Relaxed structures from a DFT study of these cases:
- interstitial N in RhAl (Pm-3m)
- off-center N on Rh's site in RhAl (Pm-3m)
- off-center N on Al's site in RhAl (Pm-3m)

They can include metastable forms and reference structures, such as a clean host or a free molecule. Learned potentials proposed many of the starting structures, and made any amorphous part.

A periodic cell (Al108NRh108), relaxed in r2SCAN:
217
Lattice="8.9369 8.9369 8.9369 -8.9369 8.9369 -8.9369 -8.9369 8.9369 8.9369" pbc="T T T"
Al -7.454 7.47 -7.447
Rh -5.959 5.963 -5.958
Rh -8.937 8.949 -5.819
Rh -8.937 11.904 -5.819
Al -7.451 7.452 -4.455
Al -10.422 13.4 -4.455
Al -7.451 13.4 -4.455
Al -7.408 10.426 -4.411
Rh -5.96 5.961 -2.979
Rh -5.944 8.932 -2.961
Rh -2.971 8.935 -2.972
Rh -5.944 11.92 -2.961
Rh -2.971 11.918 -2.972
Rh -11.914 14.892 -2.979
Rh -8.937 14.898 -2.973
Rh -5.96 14.892 -2.979
Rh -8.937 11.92 -2.922
Al -7.446 7.447 -1.479
Al -4.461 7.443 -1.482
Al -1.486 7.442 -1.485
Al -7.444 10.426 -1.47
Al -4.46 10.426 -1.48
Al -1.486 10.426 -1.484
Al -10.428 13.406 -1.479
Al -7.446 13.406 -1.479
Al -4.461 13.41 -1.482
Al -1.486 13.411 -1.485
Rh -5.959 5.959 0.001
Rh -2.978 5.952 0
Rh 0 5.956 0.003
Rh -5.951 8.936 0.006
Rh -2.974 8.934 0.003
Rh 0 8.937 0.001
Rh -8.937 11.918 0.015
Rh -5.951 11.917 0.006
Rh -2.974 11.918 0.003
Rh 0 11.916 0.001
Rh -14.896 14.9 0
Rh -11.914 14.894 0.001
Rh -8.937 14.897 0.002
Rh -5.959 14.894 0.001
Rh -2.978 14.9 0
Rh 0 14.897 0.003
N 0 1.489 1.489
Al -1.483 4.446 1.489
Al 1.483 4.446 1.489
Al -7.446 7.447 1.489
Al -4.463 7.443 1.489
Al -1.485 7.439 1.489
Al 1.485 7.439 1.489
Al -7.444 10.426 1.489
Al -4.462 10.426 1.489
Al -1.486 10.426 1.489
Al 1.486 10.426 1.489
Al -13.411 13.41 1.489
Al -10.428 13.406 1.489
Al -7.446 13.406 1.489
Al -4.463 13.41 1.489
Al -1.485 13.414 1.489
Al 1.485 13.414 1.489
Al -13.396 16.384 1.489
Al -10.422 16.384 1.489
Al -7.451 16.384 1.489
Al -4.478 16.384 1.489
Al -1.483 16.407 1.489
Rh -5.959 5.959 2.978
Rh -2.978 5.952 2.979
Rh 0 5.956 2.976
Rh 2.978 5.952 2.979
Rh -5.951 8.936 2.973
Rh -2.974 8.934 2.976
Rh 0 8.937 2.978
Rh 2.974 8.934 2.976
Rh -8.937 11.918 2.964
Rh -5.951 11.917 2.973
Rh -2.974 11.918 2.976
Rh 0 11.916 2.978
Rh 2.974 11.918 2.976
Rh -11.914 14.894 2.978
Rh -8.937 14.897 2.977
Rh -5.959 14.894 2.978
Rh -2.978 14.9 2.979
Rh 0 14.897 2.976
Rh -14.861 17.862 2.999
Rh -11.899 17.871 2.985
Rh -8.937 17.873 2.981
Rh -5.974 17.871 2.985
Rh -3.012 17.862 2.999
Rh -14.861 20.865 2.999
Rh -11.899 20.856 2.985
Rh -8.937 20.853 2.981
Rh -5.974 20.856 2.985
Rh -3.012 20.865 2.999
Al -7.444 10.426 4.449
Al -7.446 7.447 4.458
Al -4.461 7.443 4.461
Al -1.486 7.442 4.464
Al 1.486 7.442 4.464
Al 4.461 7.443 4.461
Al -4.46 10.426 4.459
Al -1.486 10.426 4.463
Al 1.486 10.426 4.463
Al 4.46 10.426 4.459
Al -10.428 13.406 4.458
Al -7.446 13.406 4.458
Al -4.461 13.41 4.461
Al -1.486 13.411 4.464
Al 1.486 13.411 4.464
Al 4.461 13.41 4.461
Al -13.393 16.377 4.479
Al -10.423 16.383 4.471
Al -7.451 16.383 4.471
Al -4.481 16.377 4.479
Al -1.485 16.389 4.482
Al -13.388 19.363 4.481
Al -10.421 19.363 4.474
Al -7.453 19.363 4.474
Al -4.486 19.363 4.481
Al -1.529 19.363 4.526
Al -13.393 22.349 4.479
Al -4.481 22.349 4.479
Rh -5.944 8.932 5.94
Rh -8.937 11.92 5.901
Rh -5.944 11.92 5.94
Rh -5.96 5.961 5.958
Rh -2.971 8.935 5.951
Rh 0 8.936 5.953
Rh 2.971 8.935 5.951
Rh -2.971 11.918 5.951
Rh 0 11.916 5.953
Rh 2.971 11.918 5.951
Rh -11.914 14.892 5.958
Rh -8.937 14.898 5.952
Rh -5.96 14.892 5.958
Rh -2.977 14.897 5.958
Rh 0 14.891 5.964
Rh -8.937 17.873 5.963
Rh -5.966 17.872 5.965
Rh -2.992 17.869 5.976
Rh 0 17.869 6.015
Rh -8.937 20.853 5.963
Rh -5.966 20.855 5.965
Rh -2.992 20.857 5.976
Al -4.456 7.44 7.437
Al -1.486 7.446 7.445
Al 1.486 7.446 7.445
Al 4.456 7.44 7.437
Al -7.451 7.452 7.434
Al -7.408 10.426 7.39
Al -4.451 10.426 7.435
Al -1.484 10.426 7.442
Al 1.484 10.426 7.442
Al 4.451 10.426 7.435
Al -10.422 13.4 7.434
Al -7.451 13.4 7.434
Al -4.456 13.412 7.437
Al -1.486 13.406 7.445
Al 1.486 13.406 7.445
Al 4.456 13.412 7.437
Al -7.451 16.379 7.452
Al -4.476 16.38 7.455
Al -1.491 16.384 7.458
Al -7.451 19.363 7.453
Al -4.477 19.363 7.457
Al -1.493 19.363 7.467
Al -7.451 22.348 7.452
Al -4.476 22.347 7.455
Rh -8.937 8.949 8.798
Rh -8.937 11.904 8.798
Rh -5.924 8.925 8.917
Rh -2.963 8.934 8.931
Rh 0 8.937 8.934
Rh 2.963 8.934 8.931
Rh 5.924 8.925 8.917
Rh -5.924 11.928 8.917
Rh -2.963 11.919 8.931
Rh 0 11.916 8.934
Rh 2.963 11.919 8.931
Rh 5.924 11.928 8.917
Rh -5.959 14.889 8.937
Rh -2.977 14.895 8.938
Rh 0 14.893 8.939
Rh -5.963 17.871 8.94
Rh -2.985 17.873 8.943
Rh -5.963 20.855 8.94
Rh -2.985 20.854 8.943
Rh 0 17.872 8.952
Al -7.157 10.426 10.426
Al -4.413 10.426 10.426
Al -1.481 10.426 10.426
Al 1.481 10.426 10.426
Al 4.413 10.426 10.426
Al 7.157 10.426 10.426
Al -4.459 13.406 10.426
Al -1.485 13.405 10.426
Al 1.485 13.405 10.426
Al 4.459 13.406 10.426
Al -4.474 16.38 10.426
Al -1.491 16.384 10.426
Al -4.475 19.363 10.426
Al -1.493 19.363 10.426
Rh -2.977 14.895 11.915
Rh 0 14.893 11.914
Rh -2.985 17.873 11.91
Rh 0 17.872 11.9
Rh -2.985 20.854 11.91
Al -1.486 13.406 13.408
Al 1.486 13.406 13.408
Al -1.491 16.384 13.395
Al -1.493 19.363 13.386
Rh 0 17.869 14.838
Rh -2.977 14.897 14.895
Rh 0 14.891 14.889
Rh -2.992 17.869 14.877
Rh -2.992 20.857 14.877
Al -1.529 19.363 16.327
Al -1.485 16.389 16.371

A periodic cell (Al108NRh108), relaxed in r2SCAN:
217
Lattice="8.9369 8.9369 8.9369 -8.9369 8.9369 -8.9369 -8.9369 8.9369 8.9369" pbc="T T T"
Al -7.528 7.528 -7.447
N -8.937 8.937 -7.447
Al -10.346 10.346 -7.447
Al -7.528 10.346 -7.447
Rh -5.976 5.976 -5.958
Rh -11.897 11.897 -5.958
Rh -5.976 11.897 -5.958
Rh -5.973 8.937 -5.92
Rh -8.937 11.9 -5.92
Rh -8.937 8.937 -5.466
Al -4.484 4.484 -4.48
Al -4.472 7.452 -4.462
Al -4.472 10.422 -4.462
Al -13.39 13.39 -4.48
Al -10.422 13.402 -4.462
Al -7.452 13.402 -4.462
Al -4.484 13.39 -4.48
Al -7.412 7.412 -4.372
Al -10.462 10.462 -4.372
Al -7.412 10.462 -4.372
Rh -5.946 5.946 -2.953
Rh -2.978 5.959 -2.979
Rh -11.927 11.927 -2.953
Rh -5.946 11.927 -2.953
Rh -2.978 11.915 -2.979
Rh -5.937 8.937 -2.936
Rh -8.937 11.937 -2.936
Rh -8.937 8.937 -2.793
Al -4.453 4.453 -1.478
Al -4.454 7.442 -1.475
Al -4.454 10.432 -1.475
Al -13.421 13.421 -1.478
Al -10.432 13.42 -1.475
Al -7.442 13.42 -1.475
Al -4.453 13.421 -1.478
Al -7.441 7.441 -1.445
Al -10.433 10.433 -1.445
Al -7.441 10.433 -1.445
Rh -2.961 2.961 0
Rh -5.946 5.946 0.01
Rh -2.967 5.946 0.004
Rh -5.94 8.937 0.016
Rh -2.968 8.937 0.003
Rh 0 8.937 -0.001
Rh -11.927 11.927 0.01
Rh -8.937 11.934 0.016
Rh -5.946 11.927 0.01
Rh -2.967 11.928 0.004
Rh -14.913 14.913 0
Rh -11.928 14.907 0.004
Rh -8.937 14.906 0.003
Rh -5.946 14.907 0.004
Rh -2.961 14.913 0
Rh -8.937 8.937 0.051
Al -4.449 4.449 1.489
Al -1.46 4.437 1.489
Al 1.46 4.437 1.489
Al -7.441 7.441 1.489
Al -4.454 7.44 1.489
Al -1.482 7.443 1.489
Al 1.482 7.443 1.489
Al -10.433 10.433 1.489
Al -7.441 10.433 1.489
Al -4.454 10.434 1.489
Al -1.482 10.431 1.489
Al 1.482 10.431 1.489
Al -13.424 13.424 1.489
Al -10.434 13.42 1.489
Al -7.44 13.42 1.489
Al -4.449 13.424 1.489
Al -1.46 13.436 1.489
Al 1.46 13.436 1.489
Al -13.436 16.414 1.489
Al -10.431 16.392 1.489
Al -7.443 16.392 1.489
Al -4.437 16.414 1.489
Al -1.409 16.465 1.489
Al -13.436 19.334 1.489
Al -4.437 19.334 1.489
Al -10.431 19.355 1.489
Al -7.443 19.355 1.489
Rh -8.937 8.937 2.928
Rh -5.946 5.946 2.969
Rh -2.967 5.946 2.975
Rh 2.967 5.946 2.975
Rh 0 5.966 2.981
Rh -5.94 8.937 2.963
Rh -2.968 8.937 2.976
Rh 0 8.937 2.98
Rh 2.968 8.937 2.976
Rh -11.927 11.927 2.969
Rh -8.937 11.934 2.963
Rh -5.946 11.927 2.969
Rh -2.967 11.928 2.975
Rh 0 11.908 2.981
Rh 2.967 11.928 2.975
Rh -11.928 14.907 2.975
Rh -8.937 14.906 2.976
Rh -5.946 14.907 2.975
Rh -2.961 14.913 2.979
Rh 0 14.91 3.016
Rh -11.908 17.874 2.981
Rh -8.937 17.874 2.98
Rh -5.966 17.874 2.981
Rh -2.964 17.874 3.016
Rh -11.928 20.841 2.975
Rh -8.937 20.841 2.976
Rh -5.946 20.841 2.975
Al -7.441 7.441 4.423
Al -10.433 10.433 4.423
Al -7.441 10.433 4.423
Al -4.454 7.442 4.454
Al -1.486 7.446 4.468
Al 1.486 7.446 4.468
Al 4.454 7.442 4.454
Al -4.454 10.432 4.454
Al -1.486 10.428 4.468
Al 1.486 10.428 4.468
Al 4.454 10.432 4.454
Al -10.432 13.42 4.454
Al -7.442 13.42 4.454
Al -4.453 13.421 4.457
Al -1.485 13.408 4.475
Al 1.485 13.408 4.475
Al -10.428 16.387 4.468
Al -7.446 16.387 4.468
Al -4.465 16.389 4.475
Al -10.428 19.36 4.468
Al -7.446 19.36 4.468
Al -4.465 19.359 4.475
Al -1.525 16.349 4.565
Rh -8.937 8.937 5.772
Rh -5.946 5.946 5.932
Rh -5.937 8.937 5.915
Rh -11.927 11.927 5.932
Rh -8.937 11.937 5.915
Rh -5.946 11.927 5.932
Rh -2.978 5.959 5.958
Rh 0 5.964 5.962
Rh 2.978 5.959 5.958
Rh -2.972 8.937 5.954
Rh 0 8.937 5.958
Rh 2.972 8.937 5.954
Rh -2.978 11.915 5.958
Rh 0 11.909 5.962
Rh 2.978 11.915 5.958
Rh -8.937 14.901 5.954
Rh -5.959 14.896 5.958
Rh -2.991 14.883 5.984
Rh 0 14.874 6.001
Rh -11.909 17.874 5.962
Rh -8.937 17.874 5.958
Rh -5.964 17.874 5.962
Rh -3 17.874 6.001
Rh -8.937 20.846 5.954
Rh -5.959 20.852 5.958
Al -7.412 7.412 7.351
Al -4.472 7.452 7.441
Al -1.491 7.45 7.448
Al 1.491 7.45 7.448
Al 4.472 7.452 7.441
Al -4.472 10.422 7.441
Al -1.491 10.423 7.448
Al 1.491 10.423 7.448
Al 4.472 10.422 7.441
Al -10.462 10.462 7.351
Al -7.412 10.462 7.351
Al -10.422 13.402 7.441
Al -7.452 13.402 7.441
Al -10.423 16.383 7.448
Al -7.45 16.383 7.448
Al -10.423 19.364 7.448
Al -7.45 19.364 7.448
Al -10.422 22.345 7.441
Al -7.452 22.345 7.441
Al -4.484 13.39 7.459
Al -1.495 13.391 7.462
Al 1.495 13.391 7.462
Al -4.483 16.378 7.462
Al -1.496 16.378 7.492
Al -4.483 19.369 7.462
Rh -8.937 8.937 8.445
Rh -5.973 8.937 8.899
Rh -2.971 8.937 8.934
Rh 0 8.937 8.936
Rh 2.971 8.937 8.934
Rh 5.973 8.937 8.899
Rh -8.937 11.9 8.899
Rh -5.976 11.897 8.937
Rh -2.991 11.904 8.941
Rh 0 11.905 8.94
Rh 2.991 11.904 8.941
Rh -8.937 14.903 8.934
Rh -5.97 14.883 8.941
Rh -2.991 14.883 8.947
Rh -5.969 17.874 8.94
Rh -8.937 20.845 8.934
Rh -5.97 20.865 8.941
Rh -8.937 23.847 8.899
Rh 0 14.877 8.952
Rh -2.997 17.874 8.952
Al -4.488 13.386 10.426
Al -1.497 13.391 10.426
Al 1.497 13.391 10.426
Al -4.483 16.377 10.426
Al -1.496 16.378 10.426
Al -4.483 19.371 10.426
Rh -2.991 14.883 11.906
Rh 0 14.877 11.9
Rh -2.997 17.874 11.9
Al -1.495 13.391 13.39
Al 1.495 13.391 13.39
Al -1.496 16.378 13.36
Rh -2.991 14.883 14.869
Rh 0 14.874 14.852
Rh -3 17.874 14.852
Al -1.525 16.349 16.287

A periodic cell (Al108NRh107), relaxed in r2SCAN:
216
Lattice="8.9369 8.9369 8.9369 -8.9369 8.9369 -8.9369 -8.9369 8.9369 8.9369" pbc="T T T"
Rh -5.975 8.933 -5.975
Al -4.459 4.459 -4.459
Al -4.481 7.452 -4.481
Al -10.41 10.421 -4.481
Al -7.464 10.421 -4.481
Al -4.484 10.422 -4.484
Rh -2.963 2.963 -2.963
Rh -5.955 5.953 -2.977
Rh -2.983 5.965 -2.983
Rh -5.959 8.937 -2.983
Rh -2.984 8.94 -2.984
Rh -11.911 11.912 -2.984
Rh -8.937 11.915 -2.972
Rh -5.962 11.912 -2.984
Rh -2.984 11.913 -2.984
Rh -8.937 14.892 -2.979
Rh -2.977 14.891 -2.977
Al -4.457 4.456 -1.484
Al -1.505 4.501 -1.505
Al -4.472 7.45 -1.492
Al -1.491 7.465 -1.491
Al -10.424 10.424 -1.488
Al -7.449 10.424 -1.488
Al -4.472 10.427 -1.493
Al -1.492 10.43 -1.492
Al -13.407 13.406 -1.491
Al -10.426 13.402 -1.492
Al -7.448 13.402 -1.492
Al -4.467 13.406 -1.491
Al -1.489 13.403 -1.489
Al -13.399 16.378 -1.492
Al -10.423 16.381 -1.49
Al -7.451 16.381 -1.49
Al -4.475 16.378 -1.492
Al -1.371 1.37 -1.371
Al -1.439 16.416 -1.439
N 0 1.201 0
Rh -2.964 2.973 0
Rh 0 3.283 0
Rh -2.989 5.973 0
Rh 0 6.06 0
Rh -5.958 8.936 0
Rh -2.985 8.945 0
Rh 0 8.964 0
Rh -11.915 11.913 0
Rh -8.937 11.916 0
Rh -5.959 11.913 0
Rh -2.984 11.915 0
Rh 0 11.897 0
Rh -11.913 14.887 0
Rh -8.937 14.89 0
Rh -5.961 14.887 0
Rh -2.978 14.888 0
Rh 0 14.855 0
Rh -14.816 17.832 0
Rh -3.057 17.832 0
Rh -11.87 17.87 0
Rh -8.937 17.87 0
Rh -6.004 17.87 0
Al -1.371 1.37 1.371
Al 1.371 1.37 1.371
Al -1.439 16.416 1.439
Al 1.439 16.416 1.439
Al -4.457 4.456 1.484
Al -1.505 4.501 1.505
Al 1.505 4.501 1.505
Al -4.472 7.45 1.492
Al -1.491 7.465 1.491
Al 1.491 7.465 1.491
Al -10.424 10.424 1.488
Al -7.449 10.424 1.488
Al -4.472 10.427 1.493
Al -1.492 10.43 1.492
Al 1.492 10.43 1.492
Al -13.407 13.406 1.491
Al -10.426 13.402 1.492
Al -7.448 13.402 1.492
Al -4.467 13.406 1.491
Al -1.489 13.403 1.489
Al 1.489 13.403 1.489
Al -13.399 16.378 1.492
Al -10.423 16.381 1.49
Al -7.451 16.381 1.49
Al -4.475 16.378 1.492
Rh -2.963 2.963 2.963
Rh 0 2.973 2.964
Rh 2.963 2.963 2.963
Rh -5.955 5.953 2.977
Rh -2.983 5.965 2.983
Rh 0 5.973 2.989
Rh 2.983 5.965 2.983
Rh -5.959 8.937 2.983
Rh -2.984 8.94 2.984
Rh 0 8.945 2.985
Rh 2.984 8.94 2.984
Rh -11.911 11.912 2.984
Rh -8.937 11.915 2.972
Rh -5.962 11.912 2.984
Rh -2.984 11.913 2.984
Rh 0 11.915 2.984
Rh 2.984 11.913 2.984
Rh -11.914 14.89 2.982
Rh -8.937 14.892 2.979
Rh -5.96 14.89 2.982
Rh -2.977 14.891 2.977
Rh 0 14.888 2.978
Rh 2.977 14.891 2.977
Rh -11.92 17.873 2.977
Rh -8.937 17.873 2.979
Rh -5.954 17.873 2.977
Rh -2.961 17.869 2.961
Rh 0 17.832 3.057
Al -4.459 4.459 4.459
Al -1.484 4.456 4.457
Al 1.484 4.456 4.457
Al 4.459 4.459 4.459
Al -4.481 7.452 4.481
Al -1.492 7.45 4.472
Al 1.492 7.45 4.472
Al 4.481 7.452 4.481
Al -10.41 10.421 4.481
Al -7.464 10.421 4.481
Al -4.484 10.422 4.484
Al -1.493 10.427 4.472
Al 1.493 10.427 4.472
Al 4.484 10.422 4.484
Al -10.421 13.393 4.48
Al -7.453 13.393 4.48
Al -4.477 13.395 4.477
Al -1.491 13.406 4.467
Al 1.491 13.406 4.467
Al -10.429 16.387 4.465
Al -7.445 16.387 4.465
Al -4.456 16.389 4.456
Al -1.492 16.378 4.475
Al 1.492 16.378 4.475
Al -10.43 19.364 4.465
Al -7.443 19.364 4.465
Al -4.453 19.359 4.453
Rh -8.937 14.909 5.948
Rh -2.977 5.953 5.955
Rh 2.977 5.953 5.955
Rh -5.975 8.933 5.975
Rh -2.983 8.937 5.959
Rh 0 8.936 5.958
Rh 2.983 8.937 5.959
Rh 5.975 8.933 5.975
Rh -8.937 11.91 5.973
Rh -5.974 11.9 5.974
Rh -2.984 11.912 5.962
Rh 0 11.913 5.959
Rh 2.984 11.912 5.962
Rh -5.954 14.902 5.954
Rh -2.982 14.89 5.96
Rh 0 14.887 5.961
Rh -8.937 17.882 5.952
Rh -5.953 17.877 5.953
Rh -2.977 17.873 5.954
Rh 0 17.87 6.004
Rh -5.953 20.849 5.953
Rh -8.937 20.852 5.953
Rh -8.937 23.825 5.959
Rh -5.96 23.828 5.96
Al -1.488 10.424 7.449
Al 1.488 10.424 7.449
Al -7.432 13.438 7.432
Al -1.492 13.402 7.448
Al 1.492 13.402 7.448
Al -7.446 16.402 7.446
Al -4.465 16.387 7.445
Al -7.445 19.367 7.445
Al -4.465 19.364 7.443
Al -7.448 22.339 7.448
Al -4.481 10.421 7.464
Al 4.481 10.421 7.464
Al -4.48 13.393 7.453
Al -1.49 16.381 7.451
Al 1.49 16.381 7.451
Al -7.498 25.353 7.498
Al -7.566 10.307 7.566
Rh -5.973 11.91 8.937
Rh -2.972 11.915 8.937
Rh 0 11.916 8.937
Rh 2.972 11.915 8.937
Rh -5.948 14.909 8.937
Rh -2.979 14.892 8.937
Rh 0 14.89 8.937
Rh 2.979 14.892 8.937
Rh -5.952 17.882 8.937
Rh -2.979 17.873 8.937
Rh 0 17.87 8.937
Rh -5.953 20.852 8.937
Rh -5.959 23.825 8.937
Al -4.481 10.421 10.41
Al -1.488 10.424 10.424
Al 1.488 10.424 10.424
Al 4.481 10.421 10.41
Al -4.48 13.393 10.421
Al -1.492 13.402 10.426
Al 1.492 13.402 10.426
Al -4.465 16.387 10.429
Al -1.49 16.381 10.423
Al 1.49 16.381 10.423
Al -4.465 19.364 10.43
Rh -2.984 11.912 11.911
Rh 0 11.913 11.915
Rh 2.984 11.912 11.911
Rh -2.982 14.89 11.914
Rh 0 14.887 11.913
Rh -2.977 17.873 11.92
Rh 0 17.87 11.87
Al -1.491 13.406 13.407
Al 1.491 13.406 13.407
Al -1.492 16.378 13.399
Al 1.492 16.378 13.399
Rh 0 17.832 14.816

A periodic cell (Al107NRh108), relaxed in r2SCAN:
216
Lattice="8.9369 8.9369 8.9369 -8.9369 8.9369 -8.9369 -8.9369 8.9369 8.9369" pbc="T T T"
Al -7.447 7.5 -7.447
Rh -11.91 11.91 -5.959
Rh -8.928 11.854 -5.966
Rh -5.966 11.854 -5.966
Rh -5.945 8.909 -5.945
Al -4.468 4.469 -4.468
Al -4.482 7.452 -4.482
Al -7.447 10.37 -4.48
Al -4.479 10.411 -4.479
Rh -2.975 2.977 -2.975
Rh -2.978 5.955 -2.978
Rh -5.958 8.928 -2.964
Rh -2.983 8.936 -2.983
Rh -11.912 11.913 -2.983
Rh -8.935 11.91 -2.985
Rh -5.959 11.91 -2.985
Rh -2.983 11.913 -2.983
Rh -11.915 14.891 -2.98
Rh -2.98 14.891 -2.98
Al -4.463 4.465 -1.487
Al -1.47 4.452 -1.47
Al -4.468 7.443 -1.49
Al -1.498 7.458 -1.498
Al -10.423 10.425 -1.492
Al -7.447 10.424 -1.491
Al -4.472 10.425 -1.492
Al -1.495 10.431 -1.495
Al -13.404 13.406 -1.49
Al -10.424 13.402 -1.495
Al -7.447 13.399 -1.496
Al -4.471 13.402 -1.495
Al -1.49 13.406 -1.49
Al -13.419 16.389 -1.476
Al -10.427 16.38 -1.49
Al -7.447 16.382 -1.49
Al -4.468 16.38 -1.49
Al -1.476 16.389 -1.476
Rh 0.008 2.917 0.008
Rh -2.973 2.973 0.002
Rh -2.977 5.958 -0.001
Rh -0.01 5.991 -0.01
Rh -5.958 8.934 0.004
Rh -2.983 8.939 -0.001
Rh -0.005 8.955 -0.005
Rh -11.912 11.916 -0.002
Rh -8.936 11.914 -0.001
Rh -5.959 11.914 -0.001
Rh -2.983 11.916 -0.002
Rh -0.002 11.915 -0.002
Rh -11.915 14.891 -0.001
Rh -8.935 14.891 -0.002
Rh -5.959 14.891 -0.002
Rh -2.98 14.891 -0.001
Rh 0.002 14.879 0.002
Rh -14.882 17.846 -0.013
Rh -0.013 17.846 -0.013
Rh -11.9 17.865 0.001
Rh -8.933 17.871 0
Rh -5.961 17.871 0
Rh -2.994 17.865 0.001
N 1.489 2.928 1.489
Al -4.462 4.462 1.489
Al -1.489 4.476 1.489
Al 1.489 4.736 1.489
Al -4.468 7.445 1.489
Al -1.496 7.462 1.489
Al 1.489 7.505 1.489
Al -10.423 10.427 1.489
Al -7.447 10.425 1.489
Al -4.471 10.427 1.489
Al -1.494 10.433 1.489
Al 1.489 10.438 1.489
Al -13.405 13.404 1.489
Al -10.425 13.404 1.489
Al -7.447 13.402 1.489
Al -4.469 13.404 1.489
Al -1.49 13.404 1.489
Al 1.489 13.405 1.489
Al -13.415 16.382 1.489
Al -10.423 16.378 1.489
Al -7.447 16.38 1.489
Al -4.472 16.378 1.489
Al -1.48 16.382 1.489
Al -13.417 19.307 1.489
Al -1.478 19.307 1.489
Al -10.428 19.361 1.489
Al -4.467 19.361 1.489
Rh -2.977 5.958 2.98
Rh -0.01 5.991 2.989
Rh 2.989 5.991 2.989
Rh -5.958 8.934 2.975
Rh -2.983 8.939 2.98
Rh -0.005 8.955 2.984
Rh 2.984 8.955 2.984
Rh -11.912 11.916 2.981
Rh -8.936 11.914 2.98
Rh -5.959 11.914 2.98
Rh -2.983 11.916 2.981
Rh -0.002 11.915 2.981
Rh 2.981 11.915 2.981
Rh -11.915 14.891 2.98
Rh -8.935 14.891 2.981
Rh -5.959 14.891 2.981
Rh -2.98 14.891 2.98
Rh 0.002 14.879 2.977
Rh 2.977 14.879 2.977
Rh -0.013 17.846 2.992
Rh -11.9 17.865 2.978
Rh -8.933 17.871 2.979
Rh -5.961 17.871 2.979
Rh -2.994 17.865 2.978
Rh -11.922 20.847 2.977
Al -1.47 4.452 4.449
Al 4.449 4.452 4.449
Al -4.463 4.465 4.466
Al 1.489 4.476 4.468
Al -4.468 7.443 4.469
Al -1.498 7.458 4.477
Al 1.489 7.462 4.475
Al 4.477 7.458 4.477
Al -10.423 10.425 4.471
Al -7.447 10.424 4.47
Al -4.472 10.425 4.471
Al -1.495 10.431 4.474
Al 1.489 10.433 4.473
Al 4.474 10.431 4.474
Al -10.424 13.402 4.474
Al -7.447 13.399 4.475
Al -4.471 13.402 4.474
Al -1.49 13.406 4.469
Al 1.489 13.404 4.469
Al -10.427 16.38 4.469
Al -7.447 16.382 4.469
Al -4.468 16.38 4.469
Al -1.476 16.389 4.455
Al 1.489 16.382 4.459
Al -1.479 19.348 4.458
Al -10.429 19.362 4.465
Al -7.447 19.364 4.465
Al -4.465 19.362 4.465
Rh -5.958 8.928 5.942
Rh -0.001 5.958 5.956
Rh 2.98 5.958 5.956
Rh -2.983 8.936 5.962
Rh -0.001 8.939 5.962
Rh 2.98 8.939 5.962
Rh 5.962 8.936 5.962
Rh -8.935 11.91 5.964
Rh -5.959 11.91 5.964
Rh -2.983 11.913 5.962
Rh -0.002 11.916 5.962
Rh 2.981 11.916 5.962
Rh -8.938 14.895 5.96
Rh -5.957 14.895 5.96
Rh -2.98 14.891 5.959
Rh -0.001 14.891 5.959
Rh 2.98 14.891 5.959
Rh -8.938 17.876 5.954
Rh -5.956 17.876 5.954
Rh -2.975 17.872 5.954
Rh 0.001 17.865 5.973
Rh -8.939 20.852 5.954
Rh -5.956 20.852 5.954
Rh -8.938 23.828 5.957
Rh -5.957 23.828 5.957
Al -7.447 13.413 7.448
Al 1.489 13.404 7.448
Al -7.447 16.399 7.441
Al -4.46 16.394 7.439
Al -1.49 16.38 7.447
Al -7.447 19.369 7.443
Al -4.463 19.368 7.442
Al -7.447 22.341 7.447
Al -7.447 10.37 7.459
Al -4.479 10.411 7.458
Al -1.492 10.425 7.451
Al 1.489 10.427 7.45
Al 4.471 10.425 7.451
Al 7.458 10.411 7.458
Al -4.488 13.389 7.467
Al -1.495 13.402 7.45
Al 1.489 16.378 7.451
Al -7.447 25.318 7.457
Rh -5.966 11.854 8.945
Rh -2.985 11.91 8.938
Rh -0.001 11.914 8.938
Rh 2.98 11.914 8.938
Rh -5.948 14.927 8.927
Rh -2.981 14.895 8.936
Rh -0.002 14.891 8.938
Rh 2.981 14.891 8.938
Rh -5.953 17.892 8.932
Rh -2.975 17.876 8.935
Rh 0 17.871 8.94
Rh -5.955 20.852 8.934
Rh -5.96 23.815 8.939
Al 1.489 10.425 10.426
Al -4.469 13.413 10.426
Al -1.496 13.399 10.426
Al 1.489 13.402 10.426
Al -4.462 16.399 10.426
Al -1.49 16.382 10.426
Al 1.489 16.38 10.426
Al -4.464 19.369 10.426
Rh -0.001 11.914 11.915
Rh 2.98 11.914 11.915
Rh -2.981 14.895 11.917
Rh -0.002 14.891 11.914
Rh 2.981 14.891 11.914
Rh -2.975 17.876 11.917
Rh 0 17.871 11.912
Al -1.495 13.402 13.402
Al 1.489 13.404 13.404
Al -1.49 16.38 13.406
Al 1.489 16.378 13.402
Rh 0.001 17.865 14.879
